Relaxed structures: R-3m RbLaSe2(10-14) on P42/mnm TiO2(100)

2 cells of RbLaSe2(10-14) on 6 of TiO2(100), with [1-210] along [001]; the film is strained by −0.1% and −2.5% in the plane and +0.8% along its normal. The learned potential PET-MAD placed the film on the substrate, for up to three pairs of terminations. DFT then relaxed up to 6 Å on each side of the interface, with the rest of the substrate held and the rest of the film rigid, and the same atoms of each slab alone.

The interface (12 La, 96 O, 12 Rb, 24 Se and 48 Ti atoms), relaxed in r2SCAN+rVV10:
192
Lattice="8.8722 0 0 0 9.175 0 0 0 50.4" pbc="T T F"
O 2.956 1.715 6.837
O 5.913 1.715 6.837
O 8.87 1.715 6.837
O 2.956 6.302 6.837
O 5.913 6.302 6.837
O 8.87 6.302 6.837
Ti 1.475 2.211 7.812
Ti 4.433 2.211 7.812
Ti 7.39 2.211 7.812
Ti 1.475 6.798 7.812
Ti 4.433 6.798 7.812
Ti 7.39 6.798 7.812
O 0.003 3.413 8.594
O 2.96 3.413 8.594
O 5.918 3.413 8.594
O 0.003 8 8.594
O 2.96 8 8.594
O 5.918 8 8.594
O 1.48 1.005 9.18
O 4.437 1.005 9.18
O 7.394 1.005 9.18
O 1.48 5.592 9.18
O 4.437 5.592 9.18
O 7.394 5.592 9.18
Ti 2.948 4.555 10.054
Ti 5.905 4.555 10.054
Ti 8.863 4.555 10.054
Ti 2.948 9.142 10.054
Ti 5.905 9.142 10.054
Ti 8.863 9.142 10.054
O 1.478 3.74 10.948
O 4.436 3.74 10.948
O 7.393 3.74 10.948
O 1.478 8.327 10.948
O 4.436 8.327 10.948
O 7.393 8.327 10.948
O 0.001 1.45 11.462
O 2.958 1.45 11.462
O 5.915 1.45 11.462
O 0.001 6.037 11.462
O 2.958 6.037 11.462
O 5.915 6.037 11.462
Ti 1.479 2.294 12.367
Ti 4.436 2.294 12.367
Ti 7.394 2.294 12.367
Ti 1.479 6.881 12.367
Ti 4.436 6.881 12.367
Ti 7.394 6.881 12.367
O 0 3.192 13.265
O 2.957 3.192 13.265
O 5.915 3.192 13.265
O 0 7.779 13.265
O 2.957 7.779 13.265
O 5.915 7.779 13.265
O 1.479 0.898 13.763
O 4.436 0.898 13.763
O 7.394 0.898 13.763
O 1.479 5.485 13.763
O 4.436 5.485 13.763
O 7.394 5.485 13.763
Ti 0 0 14.661
Ti 2.957 0 14.661
Ti 5.915 0 14.661
Ti 0 4.588 14.661
Ti 2.957 4.588 14.661
Ti 5.915 4.588 14.661
O 1.479 3.689 15.559
O 4.436 3.689 15.559
O 7.394 3.689 15.559
O 1.479 8.277 15.559
O 4.436 8.277 15.559
O 7.394 8.277 15.559
O 0 1.396 16.057
O 2.957 1.396 16.057
O 5.915 1.396 16.057
O 0 5.983 16.057
O 2.957 5.983 16.057
O 5.915 5.983 16.057
Ti 1.479 2.294 16.955
Ti 4.436 2.294 16.955
Ti 7.394 2.294 16.955
Ti 1.479 6.881 16.955
Ti 4.436 6.881 16.955
Ti 7.394 6.881 16.955
O 0 3.192 17.852
O 2.957 3.192 17.852
O 5.915 3.192 17.852
O 0 7.779 17.852
O 2.957 7.779 17.852
O 5.915 7.779 17.852
O 1.479 0.898 18.35
O 4.436 0.898 18.35
O 7.394 0.898 18.35
O 1.479 5.485 18.35
O 4.436 5.485 18.35
O 7.394 5.485 18.35
Ti 0 0 19.248
Ti 2.957 0 19.248
Ti 5.915 0 19.248
Ti 0 4.588 19.248
Ti 2.957 4.588 19.248
Ti 5.915 4.588 19.248
O 1.477 3.716 20.113
O 4.44 3.732 20.128
O 7.39 3.718 20.123
O 1.487 8.288 20.146
O 7.387 8.279 20.134
O 4.434 8.307 20.158
O 2.975 1.435 20.669
O 5.901 1.427 20.657
O 8.871 1.385 20.666
O 0.011 5.979 20.692
O 2.966 6.005 20.714
O 5.896 6.002 20.703
Ti 7.381 2.243 21.427
Ti 7.386 6.823 21.542
Ti 1.581 2.348 21.55
Ti 1.489 6.829 21.571
Ti 4.433 6.829 21.64
Ti 4.405 2.376 21.667
O 8.87 3.295 22.301
O 8.867 7.895 22.349
O 2.958 3.316 22.385
O 5.913 3.332 22.4
O 2.95 7.904 22.491
O 5.934 7.897 22.451
O 1.532 1.111 23.019
O 7.356 1.127 22.991
O 7.396 5.676 23.022
O 4.436 1.081 23.066
O 1.469 5.707 23.075
O 4.429 5.729 23.11
Ti -0.001 0.027 23.585
Ti 8.866 4.442 23.679
Ti 2.939 9.122 23.843
Ti 5.963 9.132 23.779
Ti 5.944 4.492 23.867
Ti 2.898 4.744 24.213
O 1.419 3.745 24.631
O 7.439 3.749 24.63
O 4.444 3.86 24.733
O 1.358 8.588 24.746
O 7.505 8.602 24.731
O 4.48 8.582 24.832
Se 2.542 5.962 26.399
Se 6.805 5.982 26.744
La 0.109 8.034 26.86
Rb 0.177 3.371 27.133
La 4.686 7.982 27.188
Se 2.437 0.81 27.406
Rb 4.67 3.361 27.365
Se 6.829 0.86 27.453
Se 0.208 7.845 29.968
Se 4.624 7.842 30.19
Rb 6.868 5.305 30.325
La 2.399 0.706 30.381
La 6.875 0.7 30.419
Rb 2.405 5.291 30.359
Se 0.199 2.747 30.613
Se 4.638 2.731 30.652
Se 2.42 0.731 33.431
Se 6.856 0.731 33.431
La 0.198 2.747 33.641
La 4.634 2.747 33.641
Rb 0.199 7.338 33.641
Rb 4.635 7.338 33.641
Se 2.413 4.768 33.851
Se 6.849 4.768 33.851
Se 0.202 2.777 36.681
Se 4.638 2.777 36.681
Rb 2.417 0.209 36.891
Rb 6.853 0.209 36.891
La 2.416 4.793 36.891
La 6.852 4.793 36.891
Se 0.195 6.814 37.101
Se 4.631 6.814 37.101
Se 2.413 4.794 39.93
Se 6.849 4.794 39.93
Rb 0.196 2.26 40.129
Rb 4.632 2.26 40.129
La 0.194 6.794 40.143
La 4.63 6.794 40.143
Se 2.409 8.856 40.248
Se 6.845 8.856 40.248
Se 0.197 6.919 43.134
Se 4.633 6.919 43.134
La 2.409 8.991 43.155
La 6.845 8.991 43.155
Se 0.191 1.689 43.547
Se 4.627 1.689 43.547
Rb 2.416 4.308 43.477
Rb 6.852 4.308 43.477

The strained slab of R-3m RbLaSe2(10-14) alone (12 La, 12 Rb and 24 Se atoms), relaxed in r2SCAN+rVV10:
48
Lattice="8.8722 0 0 0 9.175 0 0 0 30.24" pbc="T T F"
Se 2.416 5.862 6.839
Se 6.852 5.862 6.84
Rb 0.198 3.247 6.862
Rb 4.635 3.247 6.863
Se 2.416 0.643 7.228
Se 6.852 0.643 7.228
La 0.197 7.754 7.204
La 4.633 7.753 7.204
Se 0.197 7.881 10.12
Se 4.633 7.88 10.12
La 2.416 0.768 10.243
La 6.852 0.768 10.243
Rb 2.415 5.301 10.261
Rb 6.853 5.302 10.261
Se 0.197 2.767 10.448
Se 4.634 2.768 10.448
Se 2.417 0.745 13.287
Se 6.854 0.745 13.287
La 0.196 2.761 13.498
La 4.632 2.761 13.498
Rb 0.196 7.352 13.498
Rb 4.633 7.352 13.498
Se 2.411 4.782 13.708
Se 6.847 4.782 13.708
Se 0.199 2.791 16.537
Se 4.635 2.791 16.537
Rb 2.414 0.223 16.748
Rb 6.85 0.223 16.748
La 2.414 4.808 16.748
La 6.85 4.808 16.748
Se 0.193 6.828 16.958
Se 4.629 6.828 16.958
Se 2.411 4.808 19.787
Se 6.847 4.808 19.787
Rb 0.194 2.274 19.985
Rb 4.63 2.274 19.985
La 0.192 6.808 20
La 4.628 6.808 20
Se 2.407 8.87 20.105
Se 6.843 8.87 20.105
Se 0.195 6.933 22.991
Se 4.631 6.933 22.991
La 2.407 9.005 23.012
La 6.843 9.005 23.012
Rb 2.413 4.323 23.334
Rb 6.85 4.323 23.334
Se 0.189 1.703 23.404
Se 4.625 1.703 23.404
